Relaxed structures from a DFT study of CoCp(CO)2 adsorbed on bare C54-TiSi2(001)

They can include metastable forms and reference structures, such as a clean host or a free molecule. Learned potentials proposed many of the starting structures, and made any amorphous part.

A slab (C7CoH5O2Si64Ti32), relaxed in r2SCAN+rVV10 with the first 48 atoms held:
111
Lattice="12.5473 0 0 -1.763 12.492 0 0 0 27" pbc="T T F"
Si 4.962 0.254 5
Ti 2.242 0.781 5
Si 12.07 1.307 5
Si 9.447 1.816 5
Ti 6.727 2.342 5
Si 4.008 2.869 5
Si 1.384 3.377 5
Ti 11.212 3.904 5
Si 8.493 4.43 5
Si 5.869 4.939 5
Ti 3.15 5.465 5
Si 0.43 5.992 5
Si 10.354 6.5 5
Ti 7.635 7.027 5
Si 4.915 7.553 5
Si 2.292 8.062 5
Ti -0.428 8.588 5
Si 9.4 9.115 5
Si 6.776 9.623 5
Ti 4.057 10.15 5
Si 1.337 10.676 5
Si -1.286 11.184 5
Ti 8.542 11.711 5
Si 5.822 12.238 5
Ti 0 0 7.127
Si 9.828 0.527 7.127
Si 7.204 1.035 7.127
Ti 4.485 1.562 7.127
Si 1.765 2.088 7.127
Si 11.689 2.596 7.127
Ti 8.97 3.123 7.127
Si 6.25 3.65 7.127
Si 3.627 4.158 7.127
Ti 0.907 4.684 7.127
Si 10.735 5.211 7.127
Si 8.112 5.719 7.127
Ti 5.392 6.246 7.127
Si 2.673 6.773 7.127
Si 0.049 7.281 7.127
Ti 9.877 7.808 7.127
Si 7.157 8.334 7.127
Si 4.534 8.842 7.127
Ti 1.815 9.369 7.127
Si -0.905 9.896 7.127
Si 9.019 10.404 7.127
Ti 6.299 10.931 7.127
Si 3.58 11.457 7.127
Si 0.956 11.965 7.127
Ti 10.74 1.561 9.241
Ti 7.173 4.692 9.241
Ti 3.603 7.821 9.237
Si 7.194 12.007 9.249
Ti 6.272 0.017 9.338
Si 3.545 0.527 9.261
Si 0.945 1.01 9.281
Si 8.03 2.144 9.293
Si 5.406 2.637 9.27
Ti 2.707 3.141 9.343
Si 0 3.606 9.265
Si 9.918 4.112 9.28
Si 4.453 5.264 9.276
Si 1.825 5.737 9.257
Ti -0.87 6.231 9.334
Si 8.977 6.736 9.251
Si 6.338 7.242 9.29
Si 0.872 8.366 9.274
Si 10.78 8.878 9.279
Ti 8.08 9.37 9.338
Si 5.378 9.883 9.264
Si 2.767 10.371 9.299
Ti 0.037 10.9 9.284
Si 9.801 11.496 9.316
Si -0.764 12.104 11.326
Ti 8.467 0.834 11.397
Si 5.881 1.571 11.442
Ti 0.571 2.291 11.431
Si 10.347 2.821 11.426
Ti 4.95 4.023 11.388
Si -0.327 4.728 11.386
Si 2.239 4.65 11.372
Ti 9.526 5.418 11.389
Si 4.054 6.617 11.425
Ti 1.298 7.062 11.366
Si 11.168 7.716 11.369
Si 8.607 7.809 11.382
Ti 5.926 8.565 11.387
Si 7.547 10.905 11.361
Si 5.008 10.997 11.379
Ti 2.224 11.777 11.409
Si 11.149 0.471 11.517
Si 3.442 1.832 11.473
Si 7.635 3.536 11.469
Si 6.823 5.924 11.45
Si 3.167 8.979 11.464
Ti 10.183 10.137 11.528
Si 0.692 9.659 11.587
C 2.395 0.294 12.389
O 2.196 1.727 12.741
C -0.924 10.77 13.034
O 10.62 10.195 13.522
Co 0.738 11.236 13.581
H 3.539 11.608 14.168
H 2.468 9.151 14.434
C 2.568 11.376 14.581
C 2.015 10.076 14.758
H 3.49 0.9 15.075
C 1.627 12.318 15.106
C 0.743 10.215 15.375
H 0.056 9.413 15.599
C 0.508 11.605 15.604
H -0.383 12.037 16.033

A slab (C7CoH5O2Si64Ti32), relaxed in r2SCAN+rVV10 with the first 48 atoms held:
111
Lattice="12.5473 0 0 -1.763 12.492 0 0 0 27" pbc="T T F"
Si 4.962 0.254 5
Ti 2.242 0.781 5
Si 12.07 1.307 5
Si 9.447 1.816 5
Ti 6.727 2.342 5
Si 4.008 2.869 5
Si 1.384 3.377 5
Ti 11.212 3.904 5
Si 8.493 4.43 5
Si 5.869 4.939 5
Ti 3.15 5.465 5
Si 0.43 5.992 5
Si 10.354 6.5 5
Ti 7.635 7.027 5
Si 4.915 7.553 5
Si 2.292 8.062 5
Ti -0.428 8.588 5
Si 9.4 9.115 5
Si 6.776 9.623 5
Ti 4.057 10.15 5
Si 1.337 10.676 5
Si -1.286 11.184 5
Ti 8.542 11.711 5
Si 5.822 12.238 5
Ti 0 0 7.127
Si 9.828 0.527 7.127
Si 7.204 1.035 7.127
Ti 4.485 1.562 7.127
Si 1.765 2.088 7.127
Si 11.689 2.596 7.127
Ti 8.97 3.123 7.127
Si 6.25 3.65 7.127
Si 3.627 4.158 7.127
Ti 0.907 4.684 7.127
Si 10.735 5.211 7.127
Si 8.112 5.719 7.127
Ti 5.392 6.246 7.127
Si 2.673 6.773 7.127
Si 0.049 7.281 7.127
Ti 9.877 7.808 7.127
Si 7.157 8.334 7.127
Si 4.534 8.842 7.127
Ti 1.815 9.369 7.127
Si -0.905 9.896 7.127
Si 9.019 10.404 7.127
Ti 6.299 10.931 7.127
Si 3.58 11.457 7.127
Si 0.956 11.965 7.127
Ti 2.684 3.125 9.236
Ti -0.879 6.247 9.238
Si 0.902 8.292 9.241
Ti 6.295 0.011 9.301
Si 0.921 1.066 9.256
Ti 10.761 1.581 9.322
Si 8.051 2.086 9.275
Si 5.401 2.564 9.274
Si -0.041 3.697 9.281
Si 9.877 4.201 9.255
Ti 7.169 4.7 9.31
Si 4.471 5.198 9.253
Si 1.846 5.68 9.279
Si 8.932 6.812 9.268
Si 6.3 7.303 9.274
Ti 3.58 7.791 9.288
Si 10.819 8.792 9.289
Ti 8.091 9.362 9.271
Si 5.36 9.896 9.273
Si 2.717 10.44 9.283
Ti 0.01 10.928 9.344
Si 9.864 11.445 9.258
Si 3.556 0.566 9.355
Si 7.218 11.906 9.366
Si 3.106 9.234 11.35
Si 11.315 0.103 11.368
Ti 0.396 2.4 11.379
Si 10.231 3.101 11.373
Si 7.684 3.277 11.386
Ti 4.984 3.886 11.373
Si 2.267 4.368 11.407
Si -0.447 5.03 11.432
Ti 9.382 5.529 11.396
Si 6.69 6.146 11.385
Si 4.121 6.347 11.354
Ti 1.424 6.976 11.393
Si 11.28 7.449 11.448
Si 8.704 8.086 11.375
Si 0.569 9.377 11.368
Ti 10.487 10.16 11.387
Si -0.486 12.483 11.394
Ti 8.591 0.823 11.477
Si 5.802 1.347 11.52
Si 3.152 1.981 11.47
Ti 5.766 8.665 11.504
Si 7.88 10.664 11.489
Si 4.897 11.204 11.479
Ti 2.231 11.682 11.572
C 6.356 10.457 12.601
C 3.865 12.374 12.785
O 6.163 9.277 13.277
O 2.765 12.015 13.433
Co 5.73 12.182 13.382
H 10.02 0.997 14.026
H 7.747 2.439 14.313
C 9.073 0.636 14.402
C 7.888 1.405 14.588
H 7.749 10.995 14.923
C 7.061 11.827 14.944
C 6.924 0.568 15.225
H 5.903 0.842 15.442
C 5.744 11.795 15.476
H 5.259 10.94 15.918

A slab (C7CoH5O2Si64Ti32), relaxed in r2SCAN+rVV10 with the first 48 atoms held:
111
Lattice="12.5473 0 0 -1.763 12.492 0 0 0 27" pbc="T T F"
Si 4.962 0.254 5
Ti 2.242 0.781 5
Si 12.07 1.307 5
Si 9.447 1.816 5
Ti 6.727 2.342 5
Si 4.008 2.869 5
Si 1.384 3.377 5
Ti 11.212 3.904 5
Si 8.493 4.43 5
Si 5.869 4.939 5
Ti 3.15 5.465 5
Si 0.43 5.992 5
Si 10.354 6.5 5
Ti 7.635 7.027 5
Si 4.915 7.553 5
Si 2.292 8.062 5
Ti -0.428 8.588 5
Si 9.4 9.115 5
Si 6.776 9.623 5
Ti 4.057 10.15 5
Si 1.337 10.676 5
Si -1.286 11.184 5
Ti 8.542 11.711 5
Si 5.822 12.238 5
Ti 0 0 7.127
Si 9.828 0.527 7.127
Si 7.204 1.035 7.127
Ti 4.485 1.562 7.127
Si 1.765 2.088 7.127
Si 11.689 2.596 7.127
Ti 8.97 3.123 7.127
Si 6.25 3.65 7.127
Si 3.627 4.158 7.127
Ti 0.907 4.684 7.127
Si 10.735 5.211 7.127
Si 8.112 5.719 7.127
Ti 5.392 6.246 7.127
Si 2.673 6.773 7.127
Si 0.049 7.281 7.127
Ti 9.877 7.808 7.127
Si 7.157 8.334 7.127
Si 4.534 8.842 7.127
Ti 1.815 9.369 7.127
Si -0.905 9.896 7.127
Si 9.019 10.404 7.127
Ti 6.299 10.931 7.127
Si 3.58 11.457 7.127
Si 0.956 11.965 7.127
Ti 2.723 3.122 9.223
Si 4.488 5.189 9.24
Si 10.802 8.843 9.246
Ti 8.071 9.374 9.239
Ti 4.51 12.491 9.241
Si 3.532 0.576 9.29
Si 0.925 1.064 9.27
Ti 10.729 1.564 9.321
Si 8.043 2.061 9.265
Si 5.425 2.545 9.287
Si -0.012 3.632 9.269
Ti 7.175 4.687 9.338
Si 1.858 5.683 9.324
Ti -0.88 6.236 9.321
Si 8.93 6.813 9.3
Si 6.298 7.31 9.254
Ti 3.603 7.818 9.336
Si 0.91 8.304 9.287
Si 5.346 9.944 9.281
Si 2.707 10.447 9.257
Ti 0.02 10.941 9.312
Si 9.863 11.453 9.253
Si 7.232 11.928 9.279
Si 9.924 4.161 9.366
Si 4.101 6.291 11.348
Si 11.101 7.654 11.337
Si 11.218 0.09 11.351
Ti 8.518 0.698 11.382
Si 3.196 1.933 11.412
Si 7.566 3.124 11.431
Ti 5.018 3.891 11.377
Si 2.314 4.31 11.433
Si 6.645 6.2 11.363
Si 8.465 8.174 11.441
Ti 5.742 8.626 11.38
Si 3.084 9.365 11.394
Si 0.526 9.49 11.384
Ti 10.349 10.14 11.379
Si 7.612 10.579 11.431
Si 4.879 11.27 11.449
Ti 2.172 11.768 11.401
Si -0.555 12.351 11.373
Si 5.811 1.174 11.463
Ti 0.483 2.423 11.538
Si 9.998 2.905 11.465
Si -0.322 5.014 11.48
Ti 9.366 5.575 11.498
Ti 1.402 6.973 11.537
C 11.409 3.568 12.548
C 0.086 6.087 13.111
O -0.368 2.647 13.226
Co 11.093 5.298 13.549
O 0.988 6.839 13.542
H 8.159 5.425 13.723
C 9.122 5.411 14.232
H 9.651 7.581 14.408
H 9.45 3.234 14.627
C 9.866 6.554 14.661
C 9.749 4.256 14.801
C 10.954 6.089 15.454
C 10.87 4.672 15.556
H -0.816 6.709 15.874
H 11.569 4.023 16.058

A slab (C7CoH5O2Si64Ti32), relaxed in r2SCAN+rVV10 with the first 48 atoms held:
111
Lattice="12.5473 0 0 -1.763 12.492 0 0 0 27" pbc="T T F"
Si 4.962 0.254 5
Ti 2.242 0.781 5
Si 12.07 1.307 5
Si 9.447 1.816 5
Ti 6.727 2.342 5
Si 4.008 2.869 5
Si 1.384 3.377 5
Ti 11.212 3.904 5
Si 8.493 4.43 5
Si 5.869 4.939 5
Ti 3.15 5.465 5
Si 0.43 5.992 5
Si 10.354 6.5 5
Ti 7.635 7.027 5
Si 4.915 7.553 5
Si 2.292 8.062 5
Ti -0.428 8.588 5
Si 9.4 9.115 5
Si 6.776 9.623 5
Ti 4.057 10.15 5
Si 1.337 10.676 5
Si -1.286 11.184 5
Ti 8.542 11.711 5
Si 5.822 12.238 5
Ti 0 0 7.127
Si 9.828 0.527 7.127
Si 7.204 1.035 7.127
Ti 4.485 1.562 7.127
Si 1.765 2.088 7.127
Si 11.689 2.596 7.127
Ti 8.97 3.123 7.127
Si 6.25 3.65 7.127
Si 3.627 4.158 7.127
Ti 0.907 4.684 7.127
Si 10.735 5.211 7.127
Si 8.112 5.719 7.127
Ti 5.392 6.246 7.127
Si 2.673 6.773 7.127
Si 0.049 7.281 7.127
Ti 9.877 7.808 7.127
Si 7.157 8.334 7.127
Si 4.534 8.842 7.127
Ti 1.815 9.369 7.127
Si -0.905 9.896 7.127
Si 9.019 10.404 7.127
Ti 6.299 10.931 7.127
Si 3.58 11.457 7.127
Si 0.956 11.965 7.127
Ti 6.272 0 9.239
Ti 2.721 3.129 9.227
Si 4.492 5.181 9.242
Ti 8.086 9.362 9.243
Si 3.523 0.582 9.29
Si 0.912 1.082 9.282
Ti 10.734 1.553 9.33
Si 8.039 2.057 9.258
Si 5.423 2.543 9.291
Si -0.014 3.636 9.265
Si 9.916 4.175 9.305
Ti 7.17 4.684 9.331
Si 1.879 5.683 9.307
Ti -0.88 6.241 9.304
Si 8.929 6.802 9.303
Si 6.302 7.304 9.259
Ti 3.608 7.816 9.341
Si 0.908 8.308 9.277
Si 10.819 8.8 9.275
Si 5.351 9.946 9.283
Si 2.704 10.451 9.252
Ti 0.009 10.953 9.33
Si 9.876 11.438 9.26
Si 7.23 11.921 9.278
Si 11.201 0.035 11.376
Ti 8.53 0.706 11.374
Si 3.14 1.922 11.42
Si 9.993 2.936 11.378
Si 7.56 3.123 11.421
Ti 5.004 3.872 11.387
Si -0.175 5.039 11.384
Si 6.688 6.209 11.378
Si 4.157 6.284 11.355
Si 8.523 8.158 11.438
Ti 5.754 8.63 11.38
Si 3.085 9.38 11.385
Si 0.53 9.492 11.379
Ti 10.377 10.094 11.372
Si 7.624 10.571 11.434
Si 4.886 11.273 11.449
Ti 2.169 11.771 11.398
Si -0.572 12.407 11.395
Si 5.816 1.158 11.466
Si 2.324 4.302 11.46
Ti 9.351 5.476 11.469
Ti 1.461 7.026 11.513
Si 11.148 7.478 11.526
Ti 0.403 2.474 11.567
C 11.345 3.793 12.44
C 0.075 6.337 12.982
O 12.042 2.883 13.223
Co 11.017 5.653 13.448
O 1.065 6.912 13.516
H 8.141 5.388 13.887
C 9.125 5.519 14.323
H 9.382 7.741 14.38
C 9.75 6.762 14.648
H 9.8 3.42 14.714
C 9.962 4.48 14.84
C 10.962 6.479 15.339
C 11.086 5.067 15.468
H -0.862 7.211 15.665
H -0.631 4.532 15.9

A slab (C7CoH5O2Si64Ti32), relaxed in r2SCAN+rVV10 with the first 48 atoms held:
111
Lattice="12.5473 0 0 -1.763 12.492 0 0 0 27" pbc="T T F"
Si 4.962 0.254 5
Ti 2.242 0.781 5
Si 12.07 1.307 5
Si 9.447 1.816 5
Ti 6.727 2.342 5
Si 4.008 2.869 5
Si 1.384 3.377 5
Ti 11.212 3.904 5
Si 8.493 4.43 5
Si 5.869 4.939 5
Ti 3.15 5.465 5
Si 0.43 5.992 5
Si 10.354 6.5 5
Ti 7.635 7.027 5
Si 4.915 7.553 5
Si 2.292 8.062 5
Ti -0.428 8.588 5
Si 9.4 9.115 5
Si 6.776 9.623 5
Ti 4.057 10.15 5
Si 1.337 10.676 5
Si -1.286 11.184 5
Ti 8.542 11.711 5
Si 5.822 12.238 5
Ti 0 0 7.127
Si 9.828 0.527 7.127
Si 7.204 1.035 7.127
Ti 4.485 1.562 7.127
Si 1.765 2.088 7.127
Si 11.689 2.596 7.127
Ti 8.97 3.123 7.127
Si 6.25 3.65 7.127
Si 3.627 4.158 7.127
Ti 0.907 4.684 7.127
Si 10.735 5.211 7.127
Si 8.112 5.719 7.127
Ti 5.392 6.246 7.127
Si 2.673 6.773 7.127
Si 0.049 7.281 7.127
Ti 9.877 7.808 7.127
Si 7.157 8.334 7.127
Si 4.534 8.842 7.127
Ti 1.815 9.369 7.127
Si -0.905 9.896 7.127
Si 9.019 10.404 7.127
Ti 6.299 10.931 7.127
Si 3.58 11.457 7.127
Si 0.956 11.965 7.127
Si 0.928 1.027 9.25
Ti 7.172 4.72 9.246
Si 0.888 8.309 9.245
Si 10.801 8.833 9.248
Ti 8.096 9.38 9.25
Si 9.874 11.449 9.236
Si 3.546 0.536 9.312
Ti 10.764 1.581 9.323
Si 5.454 2.57 9.291
Ti 2.7 3.104 9.262
Si -0.034 3.65 9.252
Si 9.888 4.198 9.265
Si 4.468 5.191 9.251
Si 1.851 5.681 9.261
Ti -0.869 6.242 9.282
Si 8.919 6.807 9.284
Si 6.328 7.289 9.299
Ti 3.608 7.774 9.289
Si 5.384 9.931 9.317
Si 2.772 10.356 9.3
Ti 0.029 10.909 9.312
Si 7.226 11.974 9.3
Ti 4.482 12.489 9.349
Si 8.03 2.134 9.36
Si 11.339 0.077 11.334
Si 4.095 6.355 11.331
Ti 0.412 2.321 11.374
Si 10.205 3.094 11.391
Ti 4.936 3.898 11.409
Si 2.173 4.408 11.378
Si -0.422 4.81 11.369
Ti 9.438 5.539 11.42
Si 6.699 5.994 11.435
Ti 1.281 6.934 11.36
Si 11.154 7.651 11.363
Si 8.565 8.111 11.39
Si 2.97 9.028 11.438
Si 0.493 9.409 11.382
Ti 10.383 10.152 11.366
Si 7.623 10.689 11.388
Ti 2.218 11.632 11.445
Si -0.393 12.399 11.367
Ti 8.691 0.816 11.508
Si 3.152 1.832 11.456
Si 7.57 3.594 11.499
Ti 5.802 8.642 11.471
Si 5.662 1.355 11.557
Si 5.019 11.346 11.673
C 6.938 0.503 12.666
Co 4.189 9.821 13.022
O 7.93 0.982 13.357
C 1.9 12.093 13.458
H 6.137 7.974 13.996
C 5.356 8.691 14.24
H 3.516 7.413 14.363
C 3.975 8.382 14.489
H 6.48 10.618 14.494
O 1.692 12.402 14.546
C 5.552 10.072 14.574
C 3.331 9.572 14.922
C 4.304 10.61 14.976
H 2.283 9.674 15.157
H 4.126 11.638 15.246

A slab (C7CoH5O2Si64Ti32), relaxed in rev-vdW-DF2 with the first 48 atoms held:
111
Lattice="12.6175 0 0 -1.7729 12.5619 0 0 0 27.1512" pbc="T T F"
Si 4.99 0.255 5.028
Ti 2.255 0.785 5.028
Si 12.138 1.314 5.028
Si 9.5 1.826 5.028
Ti 6.765 2.355 5.028
Si 4.03 2.885 5.028
Si 1.392 3.396 5.028
Ti 11.275 3.926 5.028
Si 8.541 4.455 5.028
Si 5.902 4.967 5.028
Ti 3.168 5.496 5.028
Si 0.432 6.026 5.028
Si 10.412 6.536 5.028
Ti 7.678 7.066 5.028
Si 4.942 7.595 5.028
Si 2.305 8.107 5.028
Ti -0.43 8.636 5.028
Si 9.453 9.166 5.028
Si 6.814 9.677 5.028
Ti 4.08 10.207 5.028
Si 1.344 10.736 5.028
Si -1.293 11.247 5.028
Ti 8.59 11.777 5.028
Si 5.855 12.306 5.028
Ti 0 0 7.167
Si 9.883 0.53 7.167
Si 7.244 1.041 7.167
Ti 4.51 1.571 7.167
Si 1.775 2.1 7.167
Si 11.755 2.611 7.167
Ti 9.02 3.141 7.167
Si 6.285 3.67 7.167
Si 3.647 4.181 7.167
Ti 0.912 4.71 7.167
Si 10.795 5.24 7.167
Si 8.157 5.751 7.167
Ti 5.422 6.281 7.167
Si 2.688 6.811 7.167
Si 0.049 7.322 7.167
Ti 9.932 7.852 7.167
Si 7.197 8.381 7.167
Si 4.559 8.892 7.167
Ti 1.825 9.421 7.167
Si -0.91 9.951 7.167
Si 9.069 10.462 7.167
Ti 6.334 10.992 7.167
Si 3.6 11.521 7.167
Si 0.961 12.032 7.167
Si 3.569 0.528 9.308
Si 0.944 1.019 9.331
Ti 10.8 1.57 9.294
Si 8.081 2.154 9.343
Si 5.435 2.642 9.323
Si 0.005 3.633 9.321
Si 9.967 4.138 9.329
Ti 7.213 4.719 9.296
Si 4.485 5.289 9.324
Si 1.83 5.763 9.31
Si 9.033 6.781 9.304
Si 6.365 7.287 9.335
Ti 3.622 7.864 9.29
Si 0.884 8.41 9.318
Si 10.838 8.928 9.333
Si 5.413 9.943 9.316
Ti 0.039 10.959 9.333
Si 7.23 12.068 9.303
Ti 6.307 0.015 9.381
Ti 2.721 3.158 9.392
Ti -0.875 6.266 9.38
Ti 8.125 9.422 9.384
Si 2.777 10.431 9.351
Si 9.854 11.559 9.364
Ti 4.984 4.035 11.439
Si 2.25 4.666 11.445
Ti 9.572 5.456 11.441
Ti 1.312 7.104 11.418
Si 11.247 7.749 11.437
Si 8.659 7.872 11.45
Ti 5.953 8.618 11.44
Si 7.595 10.949 11.429
Si 5.023 11.074 11.447
Si -0.758 12.17 11.38
Ti 8.523 0.831 11.45
Si 5.919 1.548 11.508
Si 3.462 1.855 11.532
Ti 0.577 2.307 11.49
Si 10.398 2.846 11.494
Si 7.688 3.544 11.53
Si -0.338 4.772 11.457
Si 6.842 5.981 11.506
Si 4.093 6.639 11.484
Si 3.185 9.034 11.528
Ti 2.225 11.85 11.463
Si 11.216 0.482 11.592
Ti 10.252 10.193 11.579
Si 0.697 9.72 11.658
C 2.407 0.301 12.455
O 2.194 1.733 12.812
C -0.924 10.823 13.094
O 10.682 10.252 13.588
Co 0.747 11.302 13.643
H 3.559 11.709 14.24
H 2.514 9.221 14.489
C 2.583 11.458 14.653
C 2.044 10.145 14.819
H 3.488 0.91 15.169
C 1.626 12.388 15.187
C 0.765 10.264 15.439
H 0.086 9.445 15.663
C 0.513 11.654 15.684
H -0.388 12.074 16.123

A slab (C7CoH5O2Si64Ti32), relaxed in vdW-DF2 with the first 48 atoms held:
111
Lattice="12.8861 0 0 -1.8106 12.8293 0 0 0 27.729" pbc="T T F"
Si 5.096 0.261 5.135
Ti 2.303 0.802 5.135
Si 12.396 1.342 5.135
Si 9.702 1.865 5.135
Ti 6.909 2.405 5.135
Si 4.116 2.946 5.135
Si 1.421 3.468 5.135
Ti 11.515 4.009 5.135
Si 8.722 4.55 5.135
Si 6.028 5.072 5.135
Ti 3.235 5.613 5.135
Si 0.442 6.154 5.135
Si 10.634 6.676 5.135
Ti 7.841 7.217 5.135
Si 5.048 7.757 5.135
Si 2.354 8.28 5.135
Ti -0.44 8.82 5.135
Si 9.654 9.361 5.135
Si 6.959 9.883 5.135
Ti 4.166 10.424 5.135
Si 1.373 10.964 5.135
Si -1.321 11.486 5.135
Ti 8.773 12.027 5.135
Si 5.979 12.568 5.135
Ti 0 0 7.319
Si 10.093 0.541 7.319
Si 7.399 1.063 7.319
Ti 4.606 1.604 7.319
Si 1.813 2.144 7.319
Si 12.005 2.666 7.319
Ti 9.212 3.207 7.319
Si 6.419 3.749 7.319
Si 3.725 4.27 7.319
Ti 0.931 4.811 7.319
Si 11.025 5.352 7.319
Si 8.331 5.873 7.319
Ti 5.538 6.415 7.319
Si 2.745 6.956 7.319
Si 0.05 7.478 7.319
Ti 10.144 8.019 7.319
Si 7.35 8.559 7.319
Si 4.656 9.081 7.319
Ti 1.864 9.622 7.319
Si -0.929 10.163 7.319
Si 9.262 10.685 7.319
Ti 6.469 11.226 7.319
Si 3.677 11.766 7.319
Si 0.982 12.288 7.319
Ti 6.431 0.022 9.527
Si 0.999 1.032 9.518
Ti 11.053 1.605 9.531
Si 8.378 2.115 9.467
Si 5.477 2.753 9.483
Si 0 3.722 9.5
Si 4.567 5.438 9.497
Si 1.844 5.864 9.494
Si 9.171 6.948 9.517
Si 6.487 7.452 9.5
Ti 3.674 8.038 9.452
Si 0.89 8.571 9.476
Si 11.068 9.144 9.518
Si 5.471 10.235 9.5
Si 2.812 10.644 9.536
Ti 0.073 11.175 9.499
Si 10.093 11.743 9.483
Si 7.436 12.259 9.485
Si 3.663 0.608 9.599
Ti 2.801 3.235 9.564
Si 10.156 4.197 9.554
Ti 7.364 4.816 9.606
Ti 11.965 6.421 9.58
Ti 8.288 9.597 9.554
Si 6.937 2.357 11.42
Si -0.838 12.431 11.544
Ti 8.955 0.763 11.607
Ti 4.989 4.138 11.64
Ti 9.795 5.604 11.626
Ti 1.263 7.225 11.577
Ti 5.944 8.882 11.591
Ti 0.658 2.371 11.666
Si -0.304 4.835 11.664
Si 2.245 4.779 11.687
Si 6.597 6.402 11.75
Si 4.034 6.787 11.738
Si 8.855 8.049 11.71
Si 11.431 8.043 11.673
Ti 10.329 10.455 11.728
Si 7.587 11.049 11.669
Si 5.111 11.44 11.674
Ti 2.167 12 11.698
Si 3.263 9.164 11.772
Si 3.803 1.785 11.949
Si 10.701 3.113 11.881
Si 0.87 9.821 12.015
Si 11.479 0.918 12.176
Si 7.587 4.432 12.533
C 2.382 0.211 12.683
O 2.232 1.678 12.926
C -1.135 11.106 13.414
O 10.711 10.582 13.849
Co 0.586 11.511 13.979
H 3.401 11.918 14.763
H 2.374 9.438 15.056
C 2.421 11.676 15.146
C 1.884 10.361 15.324
H 3.353 0.862 15.605
C 1.446 12.617 15.626
C 0.58 10.489 15.886
H -0.095 9.679 16.114
C 0.313 11.888 16.087
H -0.594 12.309 16.488

A slab (C7CoH5O2Si64Ti32), relaxed in optB88-vdW with the first 48 atoms held:
111
Lattice="12.6778 0 0 -1.7814 12.6219 0 0 0 27.2808" pbc="T T F"
Si 5.014 0.257 5.052
Ti 2.265 0.789 5.052
Si 12.195 1.321 5.052
Si 9.545 1.835 5.052
Ti 6.797 2.366 5.052
Si 4.05 2.899 5.052
Si 1.398 3.412 5.052
Ti 11.329 3.945 5.052
Si 8.581 4.476 5.052
Si 5.93 4.99 5.052
Ti 3.183 5.522 5.052
Si 0.434 6.054 5.052
Si 10.462 6.568 5.052
Ti 7.714 7.1 5.052
Si 4.966 7.632 5.052
Si 2.316 8.146 5.052
Ti -0.433 8.677 5.052
Si 9.498 9.21 5.052
Si 6.847 9.723 5.052
Ti 4.099 10.256 5.052
Si 1.351 10.787 5.052
Si -1.299 11.3 5.052
Ti 8.631 11.833 5.052
Si 5.883 12.365 5.052
Ti 0 0 7.201
Si 9.93 0.532 7.201
Si 7.279 1.046 7.201
Ti 4.532 1.578 7.201
Si 1.783 2.11 7.201
Si 11.811 2.623 7.201
Ti 9.063 3.156 7.201
Si 6.315 3.688 7.201
Si 3.665 4.201 7.201
Ti 0.916 4.733 7.201
Si 10.847 5.265 7.201
Si 8.196 5.779 7.201
Ti 5.448 6.311 7.201
Si 2.701 6.843 7.201
Si 0.049 7.357 7.201
Ti 9.98 7.889 7.201
Si 7.231 8.421 7.201
Si 4.581 8.934 7.201
Ti 1.834 9.466 7.201
Si -0.914 9.999 7.201
Si 9.113 10.512 7.201
Ti 6.364 11.045 7.201
Si 3.617 11.576 7.201
Si 0.966 12.089 7.201
Ti 10.852 1.579 9.329
Ti 7.248 4.744 9.331
Si 9.076 6.816 9.346
Ti 3.639 7.9 9.325
Si 7.265 12.124 9.346
Ti 6.34 0.014 9.424
Si 3.587 0.531 9.35
Si 0.954 1.016 9.372
Si 8.122 2.17 9.389
Si 5.462 2.656 9.364
Ti 2.739 3.176 9.438
Si 0.01 3.647 9.358
Si 10.013 4.151 9.369
Si 4.506 5.321 9.358
Si 1.835 5.785 9.351
Ti -0.881 6.296 9.431
Si 6.396 7.316 9.373
Si 0.886 8.448 9.35
Si 10.889 8.978 9.377
Ti 8.163 9.465 9.43
Si 5.441 9.991 9.357
Si 2.796 10.472 9.392
Ti 0.045 11.005 9.372
Si 9.896 11.616 9.406
Ti 1.3 7.138 11.445
Si -0.764 12.217 11.429
Ti 8.568 0.835 11.486
Ti 0.593 2.316 11.523
Ti 4.989 4.064 11.468
Si 2.238 4.702 11.501
Si -0.342 4.763 11.502
Ti 9.621 5.473 11.471
Si 4.089 6.671 11.538
Si 11.29 7.819 11.484
Si 8.712 7.894 11.506
Ti 5.982 8.653 11.473
Si 7.615 11.007 11.484
Si 5.054 11.112 11.493
Ti 2.243 11.9 11.502
Si 5.976 1.588 11.566
Si 3.511 1.847 11.584
Si 10.447 2.854 11.553
Si 7.679 3.634 11.626
Si 6.879 6.012 11.559
Si 3.225 9.038 11.597
Ti 10.274 10.247 11.621
Si 11.279 0.528 11.655
Si 0.781 9.755 11.729
C 2.425 0.281 12.489
O 2.218 1.724 12.83
C -0.947 10.902 13.151
O 10.725 10.323 13.637
Co 0.739 11.353 13.702
H 3.598 11.374 14.278
H 2.202 9.101 14.715
C 2.605 11.306 14.709
C 1.877 10.104 14.969
H 3.844 0.83 15.085
C 1.808 12.402 15.175
C 0.64 10.459 15.582
C 0.601 11.883 15.724
H -0.148 9.772 15.866
H -0.214 12.465 16.137

The free adsorbate (C7CoH5O2), relaxed in optB88-vdW:
15
C7CoH5O2
Co -0.185 0.484 -0.491
C -0.681 -1.4 0.331
C 0.638 -1.408 -0.192
C 1.429 -0.431 0.524
C 0.59 0.202 1.46
C -0.728 -0.371 1.317
H -1.505 -2.024 0.012
H 1.002 -2.044 -0.99
H 2.474 -0.212 0.345
H 0.865 0.997 2.141
H -1.602 -0.078 1.885
C 0.355 0.801 -2.104
O 0.714 1.01 -3.184
C -1.306 1.798 -0.518
O -2.061 2.676 -0.535
